Relaxed point defects in Ga3AlO6 (P-1)

Each is one defect in a periodic cell, named by the atoms that it adds and removes. Nearby atoms may have rearranged, and its site needn't be the most stable one. Unless it was free, the lattice is the bulk crystal's, which may come from another functional.

Ti in place of one Al atom (Al9Ga30O60Ti, charge -3), loosely relaxed in r2SCAN:
100
Lattice="4.5004 7.4543 5.6025 7.4972 -4.6652 5.5853 9.0047 -1.3901 -5.5928" pbc="T T T"
O 7.425 -1.029 -4.296
O 8.938 -2.479 -2.212
O 12.084 -2.51 -2.199
Ga 6.004 0.701 -1.666
Ga 8.979 0.747 -1.655
Ga 12.026 0.752 -1.644
O 4.473 -0.28 -1.421
O 10.498 -0.261 -1.422
O 7.504 -0.314 -1.328
O 13.483 -0.344 -1.324
Ga 10.517 -2.143 -1.125
Al 13.495 -2.169 -1.012
Al 7.522 -2.143 -1.037
Ga 11.895 3.871 -0.954
O 13.534 -3.993 -0.37
O 5.96 2 -0.324
O 9.032 2.05 -0.322
O 11.892 1.97 -0.244
O 6.064 -1.98 0.337
O 8.966 -1.988 0.299
O 12.057 -1.977 0.303
O 13.459 4.049 0.331
O 14.968 -2.034 0.351
O 10.409 4.026 0.401
Ga 11.974 -3.858 1.016
Al 14.971 -3.86 0.987
Al 4.49 2.179 0.996
Al 10.492 2.167 1.049
Ga 7.511 2.204 1.073
Ga 13.508 2.217 1.079
O 1.483 0.282 1.311
O 4.488 0.341 1.288
O 7.522 0.308 1.407
O 10.502 0.332 1.353
O 13.547 0.31 1.366
Ga 3.003 -0.721 1.598
Ga 13.434 5.399 1.605
Ga 5.986 -0.663 1.656
Ga 9.025 -0.72 1.676
Ga 12.019 -0.674 1.652
Ga 15.065 -0.696 1.669
Ga 10.409 5.403 1.676
O 13.541 -3.508 2.141
O 16.415 -3.531 2.132
O 7.585 -3.427 2.142
O 10.424 -3.409 2.099
O 3.054 2.48 2.151
O 5.93 2.479 2.165
O 9.079 2.494 2.191
O 11.931 2.543 2.193
O 15.099 2.556 2.156
O 11.938 -1.152 3.428
O 15.067 -1.171 3.447
O 5.933 -1.111 3.434
O 7.745 4.715 3.421
O 10.594 4.967 3.444
O 17.882 -1.153 3.453
O 9.08 -1.14 3.467
O 4.233 4.616 3.492
Ga 7.5 -3.957 3.899
Ga 10.488 -3.888 3.875
Ga 5.985 2.028 3.943
Ga 15.022 2.09 3.944
Ga 17.984 2.11 3.94
Ga 9.036 2.083 3.969
Ga 12.006 2.11 3.983
O 13.509 1.064 4.081
O 7.519 1.079 4.23
O 19.496 1.09 4.202
Ti 5.977 5.148 4.223
O 10.529 1.05 4.311
O 16.508 1.05 4.288
Ga 7.506 -0.801 4.553
Al 10.526 -0.777 4.623
Ga 13.495 -0.797 4.552
Al 16.471 -0.786 4.624
Ga 9.075 5.283 4.612
O 10.538 -2.611 5.232
O 6.067 3.361 5.241
O 12.023 3.519 5.2
O 14.991 3.485 5.185
O 7.449 -2.661 5.251
O 9.035 3.354 5.322
O 11.97 -0.663 5.948
O 15.023 -0.609 5.932
O 7.541 5.383 5.932
O 9.056 -0.603 5.954
Al 13.499 3.684 6.53
Ga 8.995 -2.478 6.646
O 13.495 1.916 6.587
Al 7.524 3.586 6.583
Ga 10.545 3.554 6.659
O 7.55 1.745 6.945
O 16.38 1.717 6.995
O 10.649 1.668 7.067
Ga 12.242 0.637 7.345
Ga 9.08 0.735 7.281
Ga 14.783 0.719 7.305
O 8.966 3.936 7.755
O 13.515 2.451 9.756

Ti in place of one Al atom (Al9Ga30O60Ti, atomic moments summing to 0.9 μB), loosely relaxed in r2SCAN:
100
Lattice="4.5004 7.4543 5.6025 7.4972 -4.6652 5.5853 9.0047 -1.3901 -5.5928" pbc="T T T"
O 7.49 -1.027 -4.266
O 8.949 -2.538 -2.168
O 12.073 -2.54 -2.153
Ga 6.031 0.677 -1.656
Ga 8.991 0.717 -1.655
Ga 12.021 0.677 -1.653
O 4.497 -0.285 -1.404
O 10.495 -0.305 -1.401
O 13.511 -0.352 -1.326
O 7.522 -0.344 -1.323
Ga 10.505 -2.191 -1.058
Al 7.527 -2.181 -1.002
Al 13.514 -2.184 -1.005
Ga 11.952 3.874 -1.041
O 13.542 -4.001 -0.356
O 9.033 2.048 -0.352
O 5.965 2.005 -0.337
O 11.943 1.993 -0.332
O 6.062 -1.998 0.33
O 8.968 -2.045 0.345
O 12.045 -1.996 0.329
O 14.965 -2.034 0.348
O 10.439 4.016 0.357
O 13.411 4.06 0.382
Ga 12.014 -3.854 1.042
Al 14.995 -3.859 1
Al 4.498 2.193 1.003
Al 10.484 2.181 1.001
Ga 7.504 2.198 1.055
Ga 13.491 2.204 1.061
O 10.481 0.343 1.318
O 4.502 0.359 1.327
O 1.514 0.291 1.373
O 7.513 0.307 1.393
O 13.506 0.313 1.397
Ga 5.987 -0.671 1.649
Ga 11.981 -0.667 1.645
Ga 15.019 -0.697 1.647
Ga 3.033 -0.708 1.658
Ga 9.014 -0.718 1.657
Ga 10.528 5.352 1.66
Ga 13.479 5.401 1.669
O 7.56 -3.504 2.149
O 10.443 -3.499 2.125
O 16.442 -3.515 2.146
O 13.569 -3.501 2.163
O 3.063 2.527 2.167
O 5.938 2.545 2.158
O 9.063 2.53 2.167
O 11.919 2.528 2.16
O 15.064 2.561 2.162
O 9.065 -1.157 3.441
O 11.928 -1.154 3.412
O 5.942 -1.148 3.42
O 15.056 -1.145 3.427
O 17.908 -1.139 3.42
O 4.438 4.877 3.384
O 7.563 4.881 3.362
O 10.599 4.92 3.444
Ga 7.48 -3.938 3.921
Ga 10.515 -3.891 3.908
Ga 5.985 2.078 3.934
Ga 9.02 2.071 3.938
Ga 11.979 2.109 3.941
Ga 15.011 2.078 3.928
Ga 17.972 2.113 3.948
O 7.5 1.083 4.202
O 13.488 1.095 4.207
O 19.485 1.109 4.201
O 10.511 1.043 4.265
O 16.499 1.052 4.266
Ga 7.499 -0.795 4.542
Ga 13.49 -0.804 4.518
Ga 9.039 5.268 4.547
Al 10.506 -0.785 4.591
Al 16.489 -0.789 4.584
Ti 6.006 5.297 4.564
O 10.546 -2.602 5.242
O 12.049 3.441 5.245
O 7.451 -2.644 5.259
O 6.044 3.371 5.276
O 8.981 3.388 5.258
O 14.961 3.399 5.255
O 11.968 -0.651 5.923
O 9.042 -0.606 5.932
O 15.032 -0.612 5.906
O 7.591 5.402 5.988
Ga 9.005 -2.474 6.645
Al 7.509 3.582 6.6
Ga 10.502 3.594 6.646
Al 13.496 3.582 6.592
O 7.491 1.746 6.922
O 13.492 1.744 6.935
O 10.502 1.71 6.961
O 16.53 1.716 6.961
Ga 8.984 0.728 7.246
Ga 12.002 0.689 7.208
Ga 15.006 0.73 7.199
O 8.944 3.924 7.758
O 13.512 2.558 9.845

Ti in place of one Al atom (Al9Ga30O60Ti, charge +1), loosely relaxed in HSE06:
100
Lattice="4.5004 7.4543 5.6025 7.4972 -4.6652 5.5853 9.0047 -1.3901 -5.5928" pbc="T T T"
O 7.497 -1.05 -4.272
O 8.953 -2.533 -2.169
O 12.068 -2.537 -2.153
Ga 6.027 0.661 -1.645
Ga 8.991 0.706 -1.647
Ga 12.02 0.667 -1.644
O 4.483 -0.301 -1.388
O 10.498 -0.304 -1.393
O 13.507 -0.354 -1.316
O 7.52 -0.345 -1.315
Ga 10.506 -2.194 -1.053
Al 7.528 -2.183 -0.999
Al 13.513 -2.195 -0.998
Ga 11.942 3.883 -1.02
O 13.544 -4.019 -0.36
O 9.039 2.047 -0.353
O 5.961 1.999 -0.341
O 11.974 2.019 -0.349
O 6.045 -2.003 0.348
O 12.041 -2.006 0.342
O 8.968 -2.043 0.357
O 14.965 -2.044 0.357
O 10.455 4.02 0.368
O 13.516 4.061 0.361
Ga 12.017 -3.861 1.047
Al 14.996 -3.87 1.007
Al 4.499 2.183 1.008
Al 10.48 2.183 1.011
Ga 7.503 2.189 1.058
Ga 13.485 2.187 1.081
O 4.497 0.341 1.326
O 10.487 0.343 1.319
O 1.516 0.289 1.361
O 7.511 0.303 1.397
O 13.503 0.303 1.39
Ga 11.978 -0.67 1.645
Ga 15.01 -0.706 1.648
Ga 3.026 -0.697 1.673
Ga 5.991 -0.668 1.66
Ga 9.017 -0.707 1.659
Ga 10.53 5.356 1.67
Ga 13.49 5.409 1.678
O 10.443 -3.534 2.139
O 13.562 -3.536 2.173
O 16.446 -3.537 2.157
O 3.069 2.524 2.18
O 5.942 2.539 2.168
O 9.052 2.536 2.178
O 11.926 2.531 2.161
O 15.056 2.529 2.16
O 5.945 -1.142 3.424
O 9.063 -1.145 3.438
O 11.93 -1.143 3.413
O 15.056 -1.138 3.426
O 17.931 -1.122 3.421
O 4.541 4.942 3.408
O 7.459 4.947 3.388
O 10.579 4.932 3.45
Ga 7.484 -3.942 3.927
Ga 10.515 -3.898 3.918
Ga 5.985 2.042 3.929
Ga 9.021 2.063 3.943
Ga 11.984 2.106 3.94
Ga 15.011 2.069 3.933
Ga 17.978 2.099 3.945
O 7.504 1.081 4.213
O 13.488 1.094 4.214
O 10.513 1.056 4.28
O 16.502 1.054 4.272
Ga 7.5 -0.804 4.543
Ga 13.49 -0.811 4.509
Ti 6.009 5.283 4.515
Al 10.502 -0.786 4.587
Al 16.491 -0.793 4.58
Ga 9.056 5.275 4.568
O 10.542 -2.614 5.24
O 6.04 3.409 5.228
O 8.949 3.415 5.239
O 12.038 3.438 5.245
O 7.459 -2.658 5.254
O 14.962 3.391 5.254
O 11.965 -0.654 5.936
O 9.043 -0.613 5.942
O 15.034 -0.615 5.919
O 7.481 5.407 5.967
Al 7.5 3.563 6.611
Al 13.497 3.589 6.591
Ga 9.007 -2.471 6.66
Ga 10.504 3.592 6.656
O 7.481 1.731 6.913
O 13.488 1.742 6.939
O 10.494 1.703 6.979
O 16.524 1.701 6.984
Ga 8.972 0.722 7.243
Ga 11.997 0.707 7.172
Ga 15 0.745 7.16
O 8.939 3.91 7.754
O 12.061 3.924 7.762
O 10.496 2.486 9.796
O 13.511 2.495 9.848

Ti in place of one Al atom (Al9Ga30O60Ti, atomic moments summing to 0.9 μB), loosely relaxed in HSE06:
100
Lattice="4.5004 7.4543 5.6025 7.4972 -4.6652 5.5853 9.0047 -1.3901 -5.5928" pbc="T T T"
O 7.49 -1.031 -4.269
O 8.952 -2.524 -2.17
O 12.07 -2.524 -2.154
Ga 6.03 0.673 -1.653
Ga 8.994 0.711 -1.654
Ga 12.019 0.675 -1.651
O 4.492 -0.28 -1.4
O 10.496 -0.302 -1.4
O 7.521 -0.336 -1.321
O 13.512 -0.34 -1.322
Ga 10.505 -2.189 -1.059
Al 7.526 -2.179 -1.002
Al 13.514 -2.179 -1.004
Ga 11.953 3.877 -1.042
O 13.545 -4.003 -0.367
O 9.032 2.045 -0.358
O 5.966 2.005 -0.342
O 11.946 1.995 -0.338
O 6.057 -1.999 0.336
O 12.044 -1.995 0.336
O 8.968 -2.04 0.352
O 14.966 -2.029 0.353
O 10.441 4.02 0.365
O 13.424 4.055 0.384
Ga 12.018 -3.854 1.04
Al 14.995 -3.859 1
Al 4.499 2.188 1.005
Al 10.485 2.178 1.001
Ga 7.505 2.194 1.057
Ga 13.483 2.196 1.074
O 4.5 0.35 1.324
O 10.482 0.334 1.316
O 1.51 0.274 1.364
O 7.51 0.302 1.392
O 13.504 0.308 1.398
Ga 5.987 -0.669 1.647
Ga 11.98 -0.665 1.646
Ga 15.015 -0.693 1.65
Ga 3.034 -0.705 1.663
Ga 9.013 -0.71 1.657
Ga 10.525 5.36 1.66
Ga 13.472 5.402 1.671
O 10.448 -3.517 2.124
O 16.447 -3.533 2.149
O 13.565 -3.518 2.166
O 3.059 2.507 2.169
O 5.942 2.538 2.164
O 9.059 2.516 2.168
O 11.918 2.515 2.165
O 15.06 2.553 2.161
O 5.944 -1.132 3.418
O 9.062 -1.143 3.439
O 11.934 -1.139 3.413
O 15.053 -1.133 3.427
O 17.914 -1.121 3.419
O 4.442 4.892 3.388
O 7.559 4.9 3.366
O 10.595 4.938 3.44
Ga 7.484 -3.936 3.915
Ga 10.515 -3.893 3.906
Ga 5.988 2.075 3.937
Ga 9.022 2.068 3.939
Ga 11.982 2.101 3.941
Ga 15.01 2.075 3.928
Ga 17.979 2.105 3.947
O 7.501 1.089 4.203
O 13.491 1.098 4.209
O 10.511 1.049 4.27
O 16.5 1.061 4.265
Ga 7.499 -0.792 4.54
Ga 13.491 -0.801 4.52
Ga 9.041 5.272 4.542
Al 10.506 -0.784 4.59
Al 16.49 -0.786 4.585
Ti 6.004 5.302 4.56
O 10.545 -2.607 5.237
O 8.975 3.392 5.248
O 12.048 3.437 5.236
O 14.964 3.399 5.244
O 7.452 -2.646 5.25
O 6.041 3.39 5.268
O 9.042 -0.61 5.94
O 11.968 -0.649 5.934
O 15.035 -0.61 5.917
O 7.577 5.401 5.985
Ga 9.004 -2.481 6.646
Al 7.511 3.575 6.607
Ga 10.501 3.59 6.642
Al 13.497 3.58 6.586
O 7.488 1.736 6.919
O 13.493 1.735 6.938
O 10.499 1.704 6.959
O 16.529 1.715 6.955
Ga 8.981 0.729 7.244
Ga 11.998 0.695 7.211
Ga 15.012 0.735 7.199
O 12.058 3.934 7.747
O 8.95 3.906 7.76
O 10.492 2.503 9.798
O 13.512 2.553 9.84

Ge in place of one Ga atom (Al10Ga29GeO60, charge -1), loosely relaxed in r2SCAN:
100
Lattice="4.5004 7.4543 5.6025 7.4972 -4.6652 5.5853 9.0047 -1.3901 -5.5928" pbc="T T T"
O 7.5 -1.057 -4.238
O 10.523 -1.109 -4.184
O 12.058 -2.69 -2.155
O 8.987 -2.486 -2.129
Ge 12.351 0.836 -1.692
Ga 6.083 0.646 -1.634
Ga 9.13 0.713 -1.629
O 4.534 -0.312 -1.384
O 10.738 -0.202 -1.404
O 7.609 -0.327 -1.292
Al 13.53 -2.357 -1.008
Al 7.541 -2.166 -0.975
Ga 10.56 -2.148 -1.044
Ga 11.984 3.875 -1.011
O 5.957 2.007 -0.366
O 13.538 -4.085 -0.317
O 9.026 2.06 -0.334
O 11.859 2.116 -0.17
O 14.979 -2.104 0.373
O 6.058 -2.004 0.356
O 8.994 -2.029 0.366
O 12.043 -2.043 0.356
O 10.398 4.068 0.389
O 13.55 4.081 0.369
Al 15.013 -3.898 1.036
Al 4.49 2.179 0.955
Ga 11.997 -3.878 1.085
Ga 7.49 2.197 1.055
Al 10.46 2.236 1.063
Ga 13.472 2.225 1.079
O 4.495 0.331 1.309
O 13.5 0.309 1.317
O 10.463 0.372 1.342
O 7.491 0.306 1.406
Ga 11.969 -0.652 1.611
Ga 15.004 -0.711 1.623
Ga 3.026 -0.72 1.691
Ga 5.979 -0.685 1.692
Ga 9.002 -0.697 1.67
Ga 10.509 5.371 1.696
Ga 13.498 5.386 1.691
O 3.011 2.504 2.047
O 5.929 2.554 2.105
O 10.43 -3.532 2.161
O 13.575 -3.55 2.182
O 16.455 -3.545 2.173
O 15.044 2.531 2.183
O 9.026 2.559 2.204
O 11.916 2.591 2.229
O 5.977 -1.333 3.41
O 9.04 -1.134 3.445
O 11.922 -1.107 3.39
O 15.052 -1.126 3.418
O 17.926 -1.122 3.437
O 7.443 4.932 3.445
O 4.562 5.002 3.466
O 10.594 4.953 3.479
Ga 7.52 -4.009 3.941
Ga 10.512 -3.983 3.933
Ga 5.806 2.143 3.932
Ga 17.969 2.073 3.94
Ga 8.932 2.05 3.968
Ga 11.946 2.103 3.986
Ga 14.992 2.094 3.958
O 4.561 0.733 4.172
O 7.379 1.108 4.188
O 13.469 1.096 4.196
O 19.487 1.095 4.228
O 10.459 1.054 4.281
O 16.478 1.055 4.273
Ga 7.469 -0.788 4.541
Ga 13.482 -0.796 4.511
Al 10.492 -0.787 4.577
Al 16.485 -0.78 4.597
Al 6.013 5.272 4.622
Ga 9.006 5.259 4.565
O 10.55 -2.614 5.179
O 7.468 -2.688 5.267
O 8.965 3.399 5.266
O 14.951 3.406 5.281
O 6.063 3.468 5.278
O 12.049 3.457 5.265
O 9.01 -0.6 5.911
O 11.951 -0.64 5.918
O 15.02 -0.603 5.914
O 7.485 5.413 5.97
Ga 8.976 -2.498 6.602
Al 7.476 3.576 6.601
Al 13.504 3.575 6.603
Ga 10.507 3.585 6.665
O 7.482 1.731 6.91
O 13.488 1.731 6.907
O 10.504 1.689 6.98
O 16.49 1.698 7.01
Ga 8.976 0.709 7.249
Ga 12.013 0.672 7.254
Ga 14.971 0.701 7.253
O 8.928 3.899 7.752
O 12.078 3.902 7.771
O 13.528 2.445 9.892

Ge in place of one Ga atom (Al20Ga59GeO120, charge +1), relaxed in r2SCAN:
200
Lattice="5.9962 2.7873 11.1874 5.9949 -10.7258 5.5765 7.509 3.2769 -11.1776" pbc="T T T"
Ga 7.494 2.607 -9.532
O 7.458 2.158 -7.754
Ga 9.021 -0.737 -7.244
O 10.517 -1.751 -6.915
Al 10.508 -3.586 -6.599
Ga 9.004 2.442 -6.636
Al 6.014 2.485 -6.587
O 8.972 0.601 -5.929
O 6.05 0.659 -5.945
O 9.042 -3.401 -5.26
O 10.542 2.674 -5.259
O 11.966 -3.445 -5.247
O 7.484 2.626 -5.246
Al 11.983 -5.269 -4.602
Al 7.5 0.789 -4.589
Ga 4.514 0.804 -4.533
Ga 10.508 0.797 -4.526
O 11.992 -7.104 -4.283
O 7.495 -1.046 -4.271
O 10.515 -1.093 -4.202
Ga 8.987 -2.071 -3.942
Ga 12.021 -2.109 -3.94
Ga 10.489 3.994 -3.924
O 13.439 -4.914 -3.453
O 10.564 -4.917 -3.429
O 8.941 1.15 -3.438
O 2.945 1.15 -3.431
O 6.074 1.154 -3.423
O 12.065 1.154 -3.42
O 6.066 -2.536 -2.153
O 8.94 -2.543 -2.171
O 12.074 -2.547 -2.154
O 10.443 3.521 -2.162
Ga 10.509 -5.389 -1.657
Ga 7.477 -5.347 -1.66
Ga 13.459 -5.313 -1.672
Ga 6.024 0.669 -1.657
Ga 8.987 0.71 -1.652
Ga 2.988 0.716 -1.648
Ga 12.021 0.671 -1.648
O 8.984 -6.366 -1.395
O 15.027 -6.322 -1.417
O 4.493 -0.297 -1.376
O 10.494 -0.308 -1.39
O 12.021 -6.399 -1.329
O 7.516 -0.349 -1.32
O 13.52 -0.349 -1.324
Ga 4.498 -2.194 -1.059
Ga 10.499 -2.199 -1.058
Al 7.51 -2.188 -1.002
Al 13.51 -2.182 -1.002
Al 9.012 3.874 -0.993
Ga 12.003 3.862 -1.045
O 7.534 -4.014 -0.353
O 13.545 -4.013 -0.351
O 10.462 -4.059 -0.339
O 5.964 2.002 -0.337
O 9.043 2.048 -0.348
O 11.969 2.004 -0.334
O 10.543 -8.06 0.329
O 14.984 -2.065 0.345
O 6.037 -1.999 0.339
O 8.963 -2.048 0.35
O 12.047 -2.006 0.338
O 13.545 4.065 0.346
O 2.961 -2.046 0.35
O 10.467 4.013 0.356
Al 8.986 -3.872 0.999
Al 14.964 -3.879 1.014
Al 10.498 2.187 1.006
Ga 6 -3.863 1.051
Ga 11.991 -3.862 1.06
Ga 7.517 2.195 1.054
Ga 13.509 2.199 1.063
O 8.987 -5.711 1.321
O 14.989 -5.716 1.291
O 10.491 0.35 1.322
O 4.485 0.362 1.337
O 6.006 -5.759 1.383
O 12.01 -5.756 1.383
O 1.516 0.318 1.406
O 7.512 0.308 1.392
O 13.518 0.303 1.385
Ga 13.515 -6.775 1.649
Ga 10.481 -6.731 1.649
Ga 3.019 -0.716 1.643
Ga 5.985 -0.668 1.646
Ga 7.517 -6.771 1.652
Ga 9.02 -0.712 1.654
Ga 11.986 -0.669 1.652
Ga 15.023 -0.713 1.651
O 16.436 -3.548 2.119
O 4.43 -3.518 2.152
O 7.555 -3.517 2.169
O 10.426 -3.52 2.152
O 13.555 -3.523 2.172
O 5.933 2.538 2.151
O 9.066 2.542 2.175
O 11.941 2.543 2.158
O 15.068 2.546 2.178
O 4.429 -7.219 3.407
O 7.564 -7.209 3.439
O 10.43 -7.208 3.424
O 13.564 -7.202 3.431
O 15.065 -1.154 3.433
O 3.06 -1.111 3.439
O 5.916 -1.109 3.426
O 9.057 -1.138 3.44
O 11.934 -1.148 3.421
Ga 4.477 -3.967 3.932
Ga 7.51 -3.994 3.938
Ga 10.473 -3.95 3.936
Ga 13.507 -3.997 3.946
Ga 16.477 -3.954 3.925
Ga 6.006 2.144 3.931
Ga 9.019 2.067 3.946
Ga 11.982 2.104 3.942
O 5.986 -4.977 4.201
O 11.978 -4.972 4.203
O 17.985 -4.972 4.183
O 7.477 1.099 4.209
O 13.487 1.084 4.204
O 9.004 -5.013 4.274
O 15.008 -5.015 4.254
O 10.509 1.047 4.275
O 4.466 1.094 4.254
Ga 5.986 -6.866 4.519
Ga 11.995 -6.859 4.527
Ga 7.491 -0.797 4.534
Ga 13.494 -0.807 4.534
Al 9.003 -6.847 4.59
Al 4.496 -0.816 4.599
Al 10.505 -0.79 4.59
O 5.952 -8.728 5.241
O 7.446 -2.656 5.248
O 4.527 -2.624 5.235
O 10.53 -2.616 5.239
O 16.536 -2.624 5.233
O 9.032 -8.68 5.259
O 13.456 -2.665 5.254
O 8.961 3.4 5.262
O 7.538 -6.677 5.937
O 13.535 -6.669 5.922
O 11.959 -0.652 5.941
O 5.939 -0.641 5.933
O 9.029 -0.603 5.926
O 10.449 -6.721 5.954
Ga 7.47 -8.536 6.602
Al 10.515 -8.545 6.561
Al 5.984 -2.478 6.589
Ga 8.996 -2.461 6.643
Al 11.987 -2.475 6.59
Ga 14.997 -2.471 6.646
O 5.979 -4.316 6.908
O 11.987 -4.314 6.91
O 7.488 1.746 6.918
O 9.004 -4.354 6.98
O 15.008 -4.364 6.974
O 4.507 1.695 6.957
O 10.514 1.703 6.987
Ga 10.515 -5.364 7.239
Ga 16.516 -5.379 7.239
Ga 7.475 -5.327 7.235
Ga 13.481 -5.336 7.24
Ga 8.986 0.725 7.245
Ga 12.019 0.68 7.248
Ga 6.019 0.683 7.25
O 7.423 -2.118 7.737
O 13.429 -2.128 7.744
O 9.055 -8.193 7.809
O 10.557 -2.12 7.756
O 7.436 -5.823 9.004
O 10.553 -5.818 9.024
O 13.425 -5.819 9.011
O 16.565 -5.803 9.026
O 6.064 0.255 9.032
O 8.934 0.252 9.016
Ge 9.003 -8.664 9.515
Ga 10.513 -2.586 9.526
Ga 7.471 -2.547 9.522
O 8.981 -3.562 9.784
O 11.998 -3.621 9.86
O 7.514 2.443 9.88
Ga 14.991 -5.467 10.122
Ga 8.988 -5.437 10.107
Al 12 -5.452 10.179
Al 7.506 0.601 10.186
O 8.953 -7.378 10.762
O 12.026 -7.283 10.832
O 10.455 -1.265 10.847
O 7.533 -1.222 10.832
O 10.512 -5.295 11.513
O 13.451 -5.32 11.532
Al 13.5 -7.142 12.182
Al 8.986 -1.087 12.184
Ga 10.528 -7.137 12.258
O 8.982 -2.927 12.495
Ga 10.475 -3.946 12.827
O 12.07 -6.791 13.354
Ga 12.009 -7.279 15.122

Ge in place of one Ga atom (Al10Ga29GeO60, charge +1), relaxed in HSE06:
100
Lattice="4.5004 7.4543 5.6025 7.4972 -4.6652 5.5853 9.0047 -1.3901 -5.5928" pbc="T T T"
O 7.492 -1.052 -4.282
O 8.957 -2.499 -2.176
O 12.062 -2.486 -2.154
Ga 6.015 0.662 -1.654
Ga 8.963 0.739 -1.668
Ge 12.014 0.666 -1.655
O 4.49 -0.3 -1.378
O 10.529 -0.259 -1.407
O 7.523 -0.334 -1.324
O 13.472 -0.287 -1.333
Ga 10.5 -2.224 -1.053
Ga 12.004 3.9 -1.063
Al 7.514 -2.179 -1.007
Al 13.502 -2.202 -0.993
O 13.531 -4.014 -0.366
O 9.05 2.042 -0.352
O 11.969 1.956 -0.414
O 5.968 1.998 -0.343
O 6.044 -1.999 0.336
O 8.985 -2.038 0.345
O 12.038 -1.996 0.338
O 14.951 -2.031 0.348
O 10.494 3.991 0.361
O 13.526 4.041 0.353
Al 14.981 -3.876 0.987
Al 4.518 2.172 0.982
Al 10.472 2.175 1.026
Ga 12.003 -3.875 1.062
Ga 7.508 2.188 1.064
Ga 13.545 2.196 1.096
O 4.483 0.348 1.332
O 10.494 0.333 1.306
O 1.509 0.308 1.391
O 7.514 0.299 1.391
O 13.515 0.3 1.374
Ga 3.013 -0.711 1.644
Ga 5.983 -0.666 1.642
Ga 13.487 5.397 1.649
Ga 9.018 -0.712 1.659
Ga 11.99 -0.671 1.665
Ga 15.023 -0.704 1.659
Ga 10.524 5.348 1.655
O 16.437 -3.532 2.138
O 11.947 2.501 2.134
O 10.439 -3.532 2.156
O 13.56 -3.534 2.165
O 3.056 2.513 2.231
O 5.934 2.521 2.159
O 9.058 2.522 2.185
O 15.083 2.535 2.196
O 5.919 -1.091 3.422
O 9.063 -1.125 3.445
O 11.939 -1.134 3.431
O 15.071 -1.142 3.437
O 17.953 -1.14 3.418
O 4.561 4.921 3.445
O 7.437 4.923 3.43
O 10.572 4.931 3.439
Ga 7.517 -3.989 3.92
Ga 10.483 -3.96 3.939
Ga 6.011 2.135 3.937
Ga 11.992 2.101 3.934
Ga 17.988 2.105 3.936
Ga 15.027 2.045 3.96
Ga 9.02 2.063 3.957
O 7.485 1.102 4.218
O 13.494 1.085 4.201
O 16.526 1.043 4.276
O 10.518 1.058 4.273
Ga 7.486 -0.791 4.526
Ga 13.503 -0.803 4.536
Ga 9 5.259 4.535
Al 10.509 -0.782 4.6
Al 16.516 -0.792 4.591
Al 6.01 5.274 4.599
O 7.447 -2.652 5.23
O 6.031 3.44 5.25
O 12.05 3.444 5.227
O 10.531 -2.623 5.261
O 8.965 3.403 5.255
O 14.972 3.387 5.259
O 9.043 -0.616 5.949
O 15.043 -0.617 5.938
O 11.955 -0.661 5.969
O 7.458 5.408 5.959
Ga 8.97 -2.482 6.607
Al 7.504 3.581 6.604
Ga 10.51 3.594 6.649
Al 13.498 3.576 6.596
O 7.49 1.738 6.921
O 13.493 1.735 6.916
O 10.512 1.703 6.982
O 16.513 1.685 6.979
Ga 8.987 0.736 7.244
Ga 12.018 0.698 7.247
Ga 14.985 0.722 7.246
O 8.944 3.932 7.752
O 12.067 3.936 7.759
O 10.494 2.5 9.794
O 13.504 2.452 9.873

Ge in place of one Ga atom (Al10Ga29GeO60, charge -1), loosely relaxed in HSE06:
100
Lattice="4.5004 7.4543 5.6025 7.4972 -4.6652 5.5853 9.0047 -1.3901 -5.5928" pbc="T T T"
O 7.504 -1.059 -4.236
O 12.053 -2.676 -2.163
O 8.991 -2.468 -2.129
Ge 12.338 0.832 -1.714
Ga 6.08 0.646 -1.636
Ga 9.127 0.711 -1.624
O 13.57 -0.651 -1.389
O 4.534 -0.308 -1.381
O 10.724 -0.198 -1.406
O 7.603 -0.317 -1.291
Al 13.534 -2.351 -1.017
Al 7.542 -2.161 -0.972
Ga 10.564 -2.146 -1.047
Ga 11.985 3.875 -1.007
O 5.954 2.009 -0.377
O 13.539 -4.079 -0.332
O 9.02 2.062 -0.339
O 11.857 2.142 -0.152
O 14.989 -2.106 0.386
O 6.058 -2.008 0.364
O 8.99 -2.026 0.375
O 12.026 -2.046 0.364
O 10.385 4.081 0.401
O 13.558 4.08 0.379
Al 4.488 2.171 0.943
Al 15.015 -3.898 1.04
Ga 11.994 -3.876 1.082
Ga 7.488 2.195 1.059
Al 10.467 2.24 1.065
Ga 13.46 2.225 1.085
O 4.498 0.319 1.314
O 13.496 0.307 1.331
O 10.464 0.365 1.339
O 1.518 0.267 1.392
O 7.489 0.301 1.4
Ga 14.999 -0.708 1.626
Ga 11.965 -0.647 1.609
Ga 3.025 -0.718 1.684
Ga 5.982 -0.686 1.693
Ga 9.001 -0.689 1.668
Ga 10.509 5.383 1.695
Ga 13.5 5.388 1.691
O 3.007 2.466 2.021
O 5.925 2.529 2.108
O 13.569 -3.561 2.181
O 16.46 -3.561 2.177
O 10.431 -3.548 2.158
O 9.025 2.542 2.202
O 15.037 2.516 2.181
O 11.917 2.58 2.249
O 5.991 -1.32 3.409
O 9.039 -1.117 3.441
O 11.928 -1.088 3.388
O 15.047 -1.111 3.419
O 17.929 -1.107 3.437
O 7.45 4.943 3.438
O 4.561 5.014 3.465
O 10.593 4.972 3.476
Ga 7.523 -4.017 3.943
Ga 10.512 -3.986 3.927
Ga 5.819 2.128 3.934
Ga 17.974 2.067 3.937
Ga 8.938 2.047 3.964
Ga 11.95 2.096 3.996
Ga 14.993 2.09 3.954
O 7.396 1.107 4.19
O 13.473 1.103 4.213
O 19.491 1.097 4.236
O 10.462 1.061 4.288
O 16.48 1.064 4.274
Ga 7.473 -0.784 4.544
Ga 13.481 -0.789 4.512
Al 10.492 -0.785 4.575
Al 16.484 -0.774 4.604
Al 6.016 5.272 4.621
Ga 9.008 5.259 4.565
O 10.555 -2.616 5.155
O 7.477 -2.696 5.265
O 8.967 3.398 5.256
O 14.947 3.401 5.272
O 6.062 3.464 5.266
O 12.048 3.456 5.262
O 9.011 -0.603 5.919
O 11.952 -0.636 5.926
O 15.016 -0.6 5.926
O 7.489 5.411 5.97
Ga 8.97 -2.509 6.599
Al 7.469 3.569 6.594
Al 13.502 3.574 6.6
Ga 10.506 3.583 6.668
O 7.478 1.72 6.909
O 13.486 1.726 6.911
O 10.501 1.684 6.981
O 16.491 1.704 7.007
Ga 8.974 0.711 7.247
Ga 14.975 0.714 7.248
Ga 12.011 0.68 7.254
O 8.928 3.881 7.75
O 12.073 3.888 7.775
O 13.532 2.448 9.885
